Relaxed structures: CaFCl

Films of CaFCl with (11-20) faces were cut to different thicknesses. Each has the bulk's composition, and bare surfaces. Indices refer to the conventional cell of the ordered crystal (P63/mmc). The in-plane lattice was held at the bulk's, and all atoms relaxed.

The (11-20) surface of CaFCl (P63/mmc), 3.9 Å film, relaxed in PBE (VASP):
12
Lattice="8.3907 0 0 0 6.8125 0 0 0 14.9609" pbc="T T F"
F 6.293 0.33 6.22
F 2.098 6.483 6.22
Cl 0 3.406 6.364
Cl 4.195 3.406 6.364
Ca 2.098 1.597 7.166
Ca 6.293 5.216 7.166
Ca 6.293 1.81 7.795
Ca 2.098 5.003 7.795
Cl 0 0 8.597
Cl 4.195 0 8.597
F 2.098 3.076 8.741
F 6.293 3.736 8.741

The (11-20) surface of CaFCl (P63/mmc), 5.9 Å film, relaxed in PBE (VASP):
18
Lattice="8.3907 0 0 0 6.8125 0 0 0 16.9219" pbc="T T F"
Cl 0 3.406 6.126
Cl 4.195 3.406 6.126
F 6.293 0.536 6.475
Ca 2.098 1.6 6.549
Ca 6.293 5.212 6.549
F 2.098 6.277 6.475
Cl 0 0 8.461
Cl 4.195 0 8.461
Ca 6.293 1.751 8.461
F 2.098 2.721 8.461
F 6.293 4.091 8.461
Ca 2.098 5.062 8.461
F 6.293 0.536 10.447
Ca 2.098 1.6 10.373
Ca 6.293 5.212 10.373
F 2.098 6.277 10.447
Cl 0 3.406 10.796
Cl 4.195 3.406 10.796

The (11-20) surface of CaFCl (P63/mmc), 7.8 Å film, relaxed in PBE (VASP):
24
Lattice="8.3907 0 0 0 6.8125 0 0 0 18.8828" pbc="T T F"
F 6.293 0.723 6.263
F 2.098 6.09 6.263
Cl 0 3.406 6.451
Cl 4.195 3.406 6.451
Ca 2.098 1.349 6.794
Ca 6.293 5.463 6.794
Ca 6.293 2.025 8.101
Ca 2.098 4.788 8.101
Cl 0 0 8.288
Cl 4.195 0 8.288
F 2.098 2.473 8.682
F 6.293 4.339 8.682
F 6.293 0.933 10.201
F 2.098 5.879 10.201
Cl 0 3.406 10.595
Cl 4.195 3.406 10.595
Ca 2.098 1.382 10.782
Ca 6.293 5.431 10.782
Ca 6.293 2.057 12.089
Ca 2.098 4.756 12.089
Cl 0 0 12.431
Cl 4.195 0 12.431
F 2.098 2.684 12.62
F 6.293 4.129 12.62
